Relaxed surfaces of NaNbLi2Si4O12 (P21)

Miller indices refer to the conventional cell with roughly a = 5.3 Å, b = 9.1 Å, c = 9.5 Å, beta = 91.4°. A slab's termination, or an adsorbate's site, needn't be the most stable one. Unless it was free, the lattice is the bulk crystal's, which may come from another functional.

A (001) slab (4 Li, 2 Na, 2 Nb, 24 O and 8 Si atoms), relaxed in r2SCAN:
40
Lattice="5.2633 0 0 0 9.051 0 0 0 22.5732" pbc="T T F"
Na 4.704 4.522 7.719
O 3.42 2.319 7.922
O 0.711 6.715 7.938
O 0.722 2.311 7.97
O 2.06 4.523 7.999
O 3.41 6.719 7.994
O 4.694 9.047 7.955
Si 4.691 1.494 8.574
Si 2.075 2.979 8.567
Si 2.051 6.055 8.608
Si 4.701 7.549 8.554
O 4.621 4.408 10.062
O 4.658 1.536 10.167
O 2.128 2.972 10.167
O 2.007 6.103 10.195
O 4.756 7.546 10.165
O 1.993 8.97 10.219
Li 3.789 0.111 11.248
Li 1.21 1.543 11.283
Nb 3.852 3.282 11.265
Li 1.239 4.637 11.325
Li 3.818 6.068 11.29
Nb 1.176 7.807 11.308
O 3.021 1.577 12.378
O 0.272 3.02 12.409
O 3.035 4.444 12.354
O 0.37 6.062 12.406
O 2.9 7.498 12.407
O 0.407 8.933 12.511
Si 2.977 1.53 13.965
Si 0.326 3.024 14.019
Si 0.336 6.019 13.999
Si 2.952 7.505 14.007
O 1.618 2.193 14.58
O 4.317 2.19 14.636
O 0.334 4.522 14.618
O 4.306 6.837 14.603
O 2.967 9.049 14.575
O 1.608 6.845 14.651
Na 0.323 9.048 14.854

A (001) slab with H2O added as an adsorbate (2 H, 4 Li, 2 Na, 2 Nb, 25 O and 8 Si atoms), relaxed in r2SCAN with the first 23 atoms held:
43
Lattice="5.2633 0 0 0 9.051 0 0 0 22.5732" pbc="T T F"
Na 4.704 4.522 6.469
O 0.722 2.311 6.72
O 3.42 2.319 6.672
O 2.06 4.523 6.749
O 0.711 6.715 6.688
O 3.41 6.719 6.744
O 4.694 9.047 6.705
Si 4.691 1.494 7.324
Si 2.075 2.979 7.317
Si 4.701 7.549 7.304
Si 2.051 6.055 7.358
O 4.621 4.408 8.812
O 4.658 1.536 8.917
O 2.128 2.972 8.917
O 2.007 6.103 8.945
O 4.756 7.546 8.915
O 1.993 8.97 8.969
Li 3.789 0.111 9.998
Li 1.21 1.543 10.033
Nb 3.852 3.282 10.015
Li 3.818 6.068 10.04
Li 1.239 4.637 10.075
Nb 1.176 7.807 10.058
O 3.024 1.578 11.13
O 3.037 4.441 11.108
O 0.271 3.012 11.159
O 0.375 6.052 11.154
O 2.906 7.496 11.154
O 0.413 8.926 11.27
Si 2.965 1.523 12.714
Si 0.347 6.015 12.746
Si 0.323 3.021 12.765
Si 2.964 7.503 12.754
O 1.606 2.187 13.331
O 4.315 6.829 13.348
O 2.968 9.048 13.322
O 4.287 2.226 13.397
O 0.346 4.517 13.369
O 1.623 6.832 13.397
Na 0.366 8.961 13.729
H 4.719 1.634 15.31
O 5.109 0.887 15.786
H 0.508 1.271 16.364
